Relaxed structures: amorphous Hf30Nb27Ti23La20 oxide

A learned potential made each cell by melting and quenching, and DFT then relaxed it at 0 K.

A cell of the glass, with its volume free (Hf10La7Nb9O69Ti8), relaxed in r2SCAN+rVV10:
103
Lattice="11.0823 0 0 0 11.0823 0 0 0 11.0823" pbc="T T T"
O 6.392 0.869 0.089
Nb 8.321 4.906 0.113
O 7.889 6.925 0.277
Hf 4.441 1.262 0.379
O 1.917 5.605 0.461
O 2.215 0.852 0.74
O 0.441 9.797 1.071
Hf 0.333 4.692 1.212
O 9.473 3.863 1.29
O 9.501 1.233 1.443
O 4.534 3.055 1.443
O 6.913 4.682 1.353
Hf 5.992 7.137 1.4
O 4.164 8.14 1.441
La 1.606 7.833 1.523
O 4.753 0.139 2.035
La 7.433 0.088 2.009
Ti 1.128 11.04 2.045
O 11.019 6.314 2.258
O 6.334 9.052 2.421
O 4.996 5.741 2.583
Nb 5.763 3.765 2.655
O 0.731 3.408 2.763
O 2.355 9.984 2.825
O 7.015 2.483 2.904
O 7.424 6.762 2.947
O 8.766 9.331 2.945
Hf 4.341 9.466 2.951
O 0.008 0.382 3.471
O 2.271 5.471 3.547
La 9.715 2.434 3.595
O 2.948 7.812 3.652
Ti 7.47 8.255 3.798
O 4.132 3.8 4.037
O 0.389 8.677 3.956
Nb 3.915 6.223 4.089
O 2.601 1.478 4.221
O 8.559 0.524 4.264
Hf 2.038 3.522 4.272
O 9.155 4.695 4.279
O 5.34 7.754 4.447
Hf 9.943 10.054 4.394
La 10.821 6.464 4.588
O 6.299 4.443 4.719
Ti 1.96 9.063 4.905
O 8.999 8.005 5.049
O 3.814 9.805 5.02
O 5.476 1.777 5.558
O 0.667 2.394 5.625
O 7.033 9.409 5.57
Nb 7.969 4.51 5.687
O 1.045 4.795 5.665
Ti 2.046 1.071 5.831
Nb 4.878 3.399 5.916
O 3.937 5.765 5.935
O 1.145 10.473 5.905
O 1.762 7.619 5.974
O 8.599 2.827 6.142
Hf 5.194 8.861 6.241
La 7.487 0.625 6.345
O 3.016 3.078 6.3
O 9.467 10.148 6.391
O 8.43 6.054 6.553
Nb 8.349 8.194 6.943
O 3.298 0.588 7.173
Nb 0.993 3.74 7.287
O 6.201 3.82 7.293
O 6.444 7.583 7.266
O 10.277 7.791 7.34
Hf 2.797 6.648 7.494
O 3.586 8.64 7.637
O 5.579 10.333 7.671
O 10.675 4.832 8.006
O 1.036 2.06 8.172
O 2.29 4.721 8.21
La 10.851 10.042 8.296
Ti 3.654 10.428 8.346
O 8.262 9.568 8.461
O 7.236 1.282 8.601
O 4.405 6.218 8.565
O 1.238 7.02 8.835
O 8.408 7.12 8.803
Nb 10.52 6.586 8.905
Ti 6.837 3.066 9.014
Hf 6.249 6.729 9.185
O 1.9 10.7 9.241
O 7.274 4.957 9.529
Hf 6.585 10.647 9.61
O 10.57 0.787 9.932
O 4.504 10.884 9.946
Nb 1.48 1.363 10.043
O 3.065 2.316 10.001
O 5.433 2.962 9.976
O 10.301 8.304 10.02
O 6.366 8.554 10.036
O 8.425 3.054 10.251
La 3.637 4.661 10.331
Ti 8.472 8.471 10.317
O 10.131 5.588 10.597
O 5.293 6.171 10.907
Ti 9.822 2.094 11.037
O 0.461 2.898 10.98
O 8.159 10.108 10.969

A cell of the glass, with its volume free (Hf10La7Nb9O67Ti7), relaxed in r2SCAN+rVV10:
100
Lattice="11.1411 0 0 0 11.1411 0 0 0 11.1411" pbc="T T T"
O 3.538 11.116 0.119
O 0.934 3.407 0.182
Hf 3.141 7.21 0.271
O 8.248 2.104 0.433
O 10.383 0.289 0.503
Hf 10.414 2.319 0.591
O 7.145 4.404 0.651
Hf 8.267 0.054 0.803
O 5.191 2.008 0.754
O 4.3 5.502 0.772
Hf 8.867 5.767 0.78
O 2.231 9.059 0.93
Ti 5.127 0.113 1.007
O 7.117 6.973 1.029
Nb 0.837 4.935 1.35
La 10.837 8.928 1.287
Nb 6.572 2.877 1.627
O 10.852 6.437 1.6
O 10.042 4.057 1.744
O 8.031 9.39 1.684
O 5.002 9.487 1.872
O 0.525 1.832 2.182
O 6.628 0.67 2.336
O 3.145 7.263 2.286
Ti 3.427 9.229 2.621
O 9.219 0.575 2.664
O 2.1 4.641 2.669
O 5.336 3.804 2.826
Hf 4.18 5.51 2.806
O 8.428 5.82 2.867
Hf 7.444 7.69 2.934
O 7.777 2.894 3.126
O 3.239 11.054 3.142
O 9.59 8.106 3.223
O 5.596 6.774 3.528
Ti 9.048 4.173 3.629
Nb 10.925 1.101 3.659
O 0.421 10.367 3.681
Hf 7.797 11.049 3.975
O 10.253 2.853 4.374
O 3.687 8.692 4.378
O 7.234 9.179 4.403
O 10.534 5.32 4.706
O 3.41 5.693 4.696
Ti 10.118 7.144 4.66
Nb 3.155 0.483 4.946
O 3.576 2.36 4.922
O 1.161 1.372 5.008
O 9.589 0.005 5.113
La 6.018 3.046 5.097
La 1.752 3.832 5.105
O 8.14 4.326 5.196
Ti 4.305 7.235 5.211
O 7.358 1.164 5.443
O 8.522 7.172 5.473
O 4.771 0.093 5.716
O 0.008 8.214 5.682
Hf 0.251 10.156 5.757
O 5.923 7.461 6.076
O 2.144 10.481 6.135
Ti 9.717 4.121 6.308
O 5.359 4.872 6.416
Nb 7.434 8.363 6.521
Ti 8.719 0.73 6.841
O 7.589 10.188 6.794
O 0.305 3.933 6.851
O 3.469 7.559 6.896
O 9.173 2.51 6.985
O 5.432 2.444 7.422
O 10.36 10.922 7.476
O 2.86 3.845 7.732
O 9.056 5.029 7.758
La 5.623 0.13 7.885
Nb 4.681 4.136 7.921
O 8.609 7.89 8.052
O 5.975 8.729 8.245
O 7.796 0.99 8.41
Nb 4.197 7.97 8.523
O 0.163 6.381 8.588
O 3.765 9.984 8.749
O 4.517 5.982 8.895
Nb 9.573 6.507 9.013
La 0.946 4.159 9.071
La 8.111 3.202 9.178
O 1.509 0.484 9.398
Hf 10.59 -0.001 9.505
O 5.798 3.906 9.555
O 2.58 8.09 9.633
O 10.35 2.086 9.692
O 7.601 6.082 9.796
Nb 2.364 10.154 10.119
O 0.461 9.514 10.205
O 8.843 10.281 10.182
O 9.803 4.807 10.325
La 7.29 8.584 10.339
Hf 5.826 5.658 10.587
O 4.977 7.685 10.562
O 9.515 7.447 10.789
O 6.365 10.858 10.918
O 1.724 5.817 11.062

A cell of the glass, with its volume free (Hf10La7Nb9O69Ti8), relaxed in r2SCAN+rVV10:
103
Lattice="10.9564 0 0 0 10.9564 0 0 0 10.9564" pbc="T T T"
O 2.441 9.811 0.098
O 4.329 4.656 0.206
O 7.379 0.774 0.431
O 2.208 1.255 0.467
O 3.116 7.255 0.816
O 10.758 2.971 0.922
O 5.994 6.677 1.109
O 4.781 10.475 1.162
La 8.967 10.309 1.292
Ti 1.481 2.684 1.443
O 10.746 8.445 1.412
O 6.948 9.153 1.501
O 6.323 3.787 1.561
Nb 3.004 10.937 1.73
Hf 6.212 1.832 1.854
Hf 7.522 5.612 1.86
O 8.534 1.658 2.265
O 4.233 1.836 2.334
La 4.146 5.781 2.434
O 2.188 9.244 2.52
Ti 5.602 9.67 2.636
O 2.121 3.899 2.672
O 1.833 1.208 2.949
O 9.054 4.577 2.888
O 8.2 7.194 3.031
Ti 0.436 8.841 3.095
O 10.368 10.301 3.208
O 6.553 0.197 3.326
O 4.867 8.148 3.354
O 3.969 10.481 3.531
Nb 8.925 2.804 3.612
O 6.292 5.309 3.562
O 10.723 7.298 3.813
O 10.745 2.71 3.943
O 6.819 2.802 3.887
Hf 3.205 2.446 4.046
La 0.444 5.056 4.049
Ti 3.264 8.846 4.183
O 2.848 6.875 4.392
O 3.594 4.332 4.632
Nb 8.88 7.338 4.769
O 1.414 9.348 4.893
O 8.603 1.197 5.036
La 0.154 0.612 5.094
Nb 6.674 1.008 5.135
O 4.775 1.683 5.067
Nb 6.772 4.476 5.185
O 8.912 9.007 5.445
O 8.604 3.913 5.465
O 7.34 6.435 5.595
O 2.024 2.127 5.729
O 10.006 6.234 5.933
O 3.645 9.386 5.961
Hf 3.314 5.73 6.101
O 1.108 4.725 6.218
O 5.334 4.982 6.314
O 6.179 10.61 6.258
O 6.741 2.582 6.454
O 10.49 2.325 6.775
Ti 1.854 9.044 6.785
O 1.703 7.206 6.893
O 4.552 7.191 7.016
O 0.419 10.121 7.248
La 4.502 2.281 7.333
Ti 6.292 6.525 7.333
Nb 1.187 3.016 7.45
O 6.746 8.347 7.396
Hf 8.54 2.96 7.482
O 3.099 4.155 7.477
O 7.52 4.956 7.643
Hf 0.15 6.091 7.576
Hf 4.964 9.342 7.58
La 8.83 9.571 7.834
O 8.299 0.894 8.176
O 2.38 1.782 8.258
O 2.868 9.508 8.296
O 9.784 4.413 8.442
O 9.668 7.272 8.496
O 5.284 0.302 8.599
O 1.229 4.689 8.776
O 4.969 3.943 8.967
O 0.163 2.369 9.215
O 7.282 2.786 9.221
O 3.38 6.378 9.213
O 6.552 6.598 9.225
Hf 8.434 5.736 9.36
La 1.171 0.123 9.458
O 1.209 7.717 9.541
Nb 6.849 0.846 9.577
Nb 3.25 4.639 9.564
O 4.805 8.619 9.649
O 7.302 9.828 9.698
O 10.125 9.762 10.059
Ti 0.068 3.924 10.234
Nb 2.976 8.139 10.218
Ti 6.015 3.788 10.545
Hf 10.445 7.775 10.546
O 10.348 5.663 10.597
Hf 6.514 8.106 10.699
O 5.491 2.045 10.796
O 1.888 3.876 10.913
O 7.743 4.723 10.908
O 8.42 7.382 10.866

A cell of the glass, with its volume free (Hf10La6Nb10O70Ti8), relaxed in r2SCAN+rVV10:
104
Lattice="11.2131 0 0 0 11.2131 0 0 0 11.2131" pbc="T T T"
Nb 3.531 3 0.074
O 2.478 4.489 0.247
O 4.449 6.106 0.293
O 2.659 10.038 0.363
O 2.182 1.902 0.641
Hf 6.274 7.174 0.625
Nb 1.202 11.211 0.69
La 0.168 3.569 0.875
O 4.795 8.571 1.053
O 11.181 9.921 1.253
O 6.949 2.178 1.547
O 8.172 10.87 1.462
O 5.037 11.146 1.526
Hf 2.738 6.193 1.619
O 6.579 5.4 1.708
O 11.159 1.211 1.832
Ti 5.901 3.666 1.926
O 4.159 3.262 1.977
Hf 3.54 9.603 2.219
O 9.6 3.613 2.403
O 2.264 0.067 2.493
O 1.336 5.059 2.52
Hf 9.918 10.913 2.527
Nb 6.468 0.459 2.572
O 6.794 7.675 2.625
O 2.47 7.904 2.689
O 4.312 6.148 3.073
O 6.625 10.051 3.461
O 8.677 1.093 3.579
Nb 6.314 6.075 3.626
O 6.141 4.139 3.77
Ti 1.545 1.14 3.912
O 5.546 1.285 3.944
O 2.21 2.989 3.929
O 9.195 9.352 3.857
Nb 9.523 2.757 3.994
O 0.182 10.756 4.02
O 4.098 9.242 4.108
Ti 7.536 8.694 4.245
Nb 1.145 4.624 4.519
O 11.158 2.101 4.567
O 10.548 4.745 4.624
O 7.882 6.657 4.595
Hf 3.44 7.319 4.623
O 1.686 6.344 4.832
O 2.785 0.74 5.072
La 4.274 2.951 5.108
O 5.498 7.109 5.164
O 8.481 3.454 5.42
Nb 10.756 9.536 5.408
O 10.651 7.75 5.641
O 3.923 5.365 5.737
O 6.987 9.464 5.869
La 4.494 10.553 5.888
O 1.425 4.084 6.431
La 9.362 5.949 6.358
O 3.16 8.384 6.419
O 9.479 10.325 6.475
O 6.449 1.258 6.626
O 6.119 4.129 6.573
O 0.902 10.037 6.599
Nb 5.422 5.79 6.855
Hf 7.75 2.84 7.169
Hf 7.611 10.811 7.22
O 3.965 1.808 7.326
O 7.009 6.829 7.442
O 8.801 1.238 7.756
O 1.074 1.888 7.779
Ti 2.16 9.121 7.784
O 8.618 4.4 8.022
O 2.96 10.729 8.081
O 11.046 5.477 8.201
O 5.689 10.728 8.187
Nb 1.136 3.98 8.326
La 10.729 0.041 8.446
Ti 5.346 1.362 8.388
O 4.593 5.605 8.508
Ti 2.494 1.314 8.689
O 0.674 8.711 8.842
O 8.148 9.736 8.838
O 6.531 2.687 8.893
O 2.079 5.749 8.961
O 9.495 7.099 9.032
O 3.316 8.362 9.136
Hf 7.61 7.739 9.167
O 2.671 3.16 9.318
O 11.073 3.422 9.622
Hf 0.444 6.871 9.646
Hf 9.228 5.049 9.815
Nb 3.675 6.67 9.839
O 5.569 7.686 9.849
O 4.203 1.294 9.93
O 1.309 0.475 9.999
O 6.931 0.571 10.437
La 4.731 10.018 10.361
O 7.601 6.12 10.486
O 9.824 11.113 10.527
Ti 7.062 2.438 10.746
O 8.558 3.364 10.797
Ti 8.213 10.492 10.825
O 10.726 5.71 11.02
O 5.531 3.47 11.136
O 2.057 7.068 11.083
O 7.5 8.735 11.098

A cell of the glass, with its volume free (Hf10La7Nb9O69Ti8), relaxed in r2SCAN+rVV10:
103
Lattice="11.1511 0 0 0 11.1511 0 0 0 11.1511" pbc="T T T"
Hf 4.187 1.457 0.142
O 8.39 3.392 0.118
La 5.879 6.515 0.247
O 6.245 1.486 0.264
O 10.117 5.867 0.276
O 4.108 8.159 0.646
Nb 9.832 1.935 0.846
O 3.959 10.625 0.9
Nb 10.063 7.752 1.035
O 8.395 0.8 1.157
O 0.73 8.021 1.331
La 1.442 10.365 1.281
O 10.849 3.759 1.381
O 8.107 6.864 1.497
O 6.447 9.403 1.536
O 11.121 0.999 1.738
Nb 6.991 2.472 1.685
O 4.69 2.739 1.702
O 6.864 4.369 1.879
Hf 9.045 4.872 1.942
O 4.443 5.939 2.029
Ti 4.599 9.266 2.029
O 9.399 9.037 2.239
O 8.897 2.784 2.471
Ti 4.352 4.322 2.662
O 2.545 4.434 2.839
O 10.478 6.367 2.783
La 2.018 6.821 2.921
Hf 7.599 8.455 2.923
O 2.855 9.085 2.94
O 2.314 0.688 3.02
La 1.131 2.636 3.128
O 5.52 7.996 3.429
O 6.792 1.749 3.452
O 4.799 10.682 3.633
O 9.213 4.704 3.975
O 7.989 7.011 4.29
O 7.56 10.006 4.295
Ti 6.295 0.222 4.373
O 4.866 4.254 4.465
Hf 2.884 10.638 4.478
Nb 9.791 6.51 4.628
O 0.605 7.279 4.927
O 0.968 10.098 4.881
O 3.224 6.488 5.13
O 0.028 2.364 5.154
La 8.762 2.768 5.226
Ti 5.114 7.869 5.2
O 9.66 8.49 5.245
O 2.263 3.697 5.529
O 3.655 8.924 5.644
O 2.774 1.014 5.861
Nb 3.709 4.748 5.853
Ti 0.228 8.863 5.866
O 5.925 0.782 5.97
O 8.749 0.323 6.203
O 6.261 8.889 6.191
O 7.335 4.455 6.297
O 10.046 5.618 6.284
Hf 8.254 9.525 6.309
Ti 1.402 2.117 6.407
O 5.205 6.576 6.573
Hf 2.971 7.476 7.071
O 4.656 3.849 7.33
O 1.352 8.521 7.404
O 10.22 9.654 7.419
O 0.403 1.019 7.471
O 8.145 7.377 7.458
O 9.361 2.534 7.551
O 2.811 5.559 7.657
La 4.567 1.344 7.787
Nb 6.424 4.648 7.83
Hf 9.704 0.483 7.981
Ti 9.448 6.13 7.955
O 2.115 2.66 8.133
Hf 6.299 8.043 8.152
O 7.567 9.838 8.249
O 4.155 8.415 8.344
O 2.712 11.084 8.589
O 6.809 2.98 8.672
O 10.609 7.166 8.724
O 8.153 4.999 8.865
O 10.394 4.496 8.971
O 6.084 6.211 8.969
Hf 0.218 8.985 9.146
Ti 1.496 1.009 9.226
Nb 8.789 3.154 9.247
Nb 2.96 4.337 9.397
O 8.579 1.144 9.542
O 11.119 10.99 9.594
O 4.094 2.662 9.743
O 4.981 0.036 9.785
O 1.481 5.7 9.907
O 5.974 8.615 10.079
Hf 3.921 9.447 10.103
O 1.921 9.091 10.232
O 10.609 2.507 10.262
O 4.186 5.192 10.344
Nb 0.21 4.543 10.602
La 7.293 10.569 10.584
O 9.89 8.81 10.657
O 1.856 3.505 10.789
O 2.179 0.962 10.976

A cell of the glass, with its volume free (Hf10La7Nb9O67Ti7), relaxed in r2SCAN+rVV10:
100
Lattice="10.9707 0 0 0 10.9707 0 0 0 10.9707" pbc="T T T"
La 7.234 0.5 0.362
Hf 1.921 0.601 0.431
O 8.687 6.041 0.366
O 4.686 7.118 0.493
Nb 1.462 4.55 0.617
Nb 1.367 7.937 0.622
O 5.839 2.346 0.814
O 10.348 7.833 1.008
O 2.666 9.491 1.056
O 1.447 2.638 1.188
O 8.234 2.654 1.171
Ti 4.146 2.616 1.305
O 3.366 4.366 1.337
O 2.178 6.393 1.33
O 5.778 9.629 1.353
O 0.26 0.08 1.514
O 3.477 0.933 1.818
O 5.983 4.778 1.79
O 10.933 4.845 1.788
O 8.471 10.171 1.889
Nb 4.517 5.881 1.967
Ti 9.406 6.082 1.977
La 10.279 2.406 2.22
Nb 7.133 8.803 2.495
Hf 10.34 9.461 2.486
O 1.083 8.42 2.582
O 6.035 7.278 2.7
Hf 6.774 3.084 2.848
O 8.363 4.99 2.878
O 8.775 7.709 2.919
O 4.578 2.939 3.057
O 6.251 1.17 3.568
O 3.868 6.244 3.653
La 3.236 8.73 3.695
O 8.488 2.416 3.768
Hf 3.97 1.145 3.903
O 2.224 10.723 4.041
O 7.012 9.331 4.22
O 10.354 9.926 4.41
O 10.743 1.77 4.503
O 6.443 4.065 4.66
La 7.128 6.246 4.677
O 4.714 10.405 4.679
O 2.382 2.072 4.77
Hf 6.529 0.085 5.284
Hf 0.979 0.458 5.379
Ti 9.287 2.526 5.377
O 9.518 4.293 5.569
O 2.568 4.612 5.627
O 2.54 7.762 5.649
O 4.725 2.148 5.697
O 9.168 7.08 5.842
Ti 3.485 6.272 5.978
O 5.199 6.712 6.035
O 7.561 1.873 6.189
Hf 9.705 9.047 6.183
O 8.128 10.142 6.341
Nb 2.97 2.972 6.365
Hf 6.205 3.492 6.582
O 0.359 10.036 6.762
O 1.419 1.75 6.979
O 7.531 5.063 6.965
O 9.921 1.718 7.117
Nb 9.451 5.596 7.086
O 3.106 10.383 7.1
O 5.792 10.831 7.209
O 4.464 4.191 7.329
O 10.797 4.324 7.727
O 0.24 6.683 7.654
O 2.866 6.382 7.873
La 1.75 8.672 8.022
O 3.912 1.958 8.085
Ti 8.275 1.649 8.15
O 2.115 3.646 8.181
O 9.389 8.507 8.19
Nb 4.234 0.171 8.288
La 7.121 9.197 8.401
Nb 0.278 2.455 8.529
O 6.796 2.734 8.495
Ti 1.143 5.389 8.687
O 8.899 5.999 8.903
O 5.047 8.233 9.049
O 8.121 0.212 9.179
Ti 3.812 3.564 9.212
O 9.311 2.667 9.3
Hf 4.185 6.487 9.463
O 0.794 1.188 9.747
O 5.219 4.751 9.772
O 3.021 10.571 9.814
O 5.511 10.63 9.846
O 0.536 3.847 10.041
O 2.729 5.071 9.999
Nb 9.636 7.597 9.975
O 0.327 8.78 10.012
O 2.769 7.879 10.109
O 0.539 6.269 10.324
La 7.565 4.197 10.363
O 3.382 2.355 10.486
O 8.132 8.506 10.498
Hf 4.353 9.216 10.832
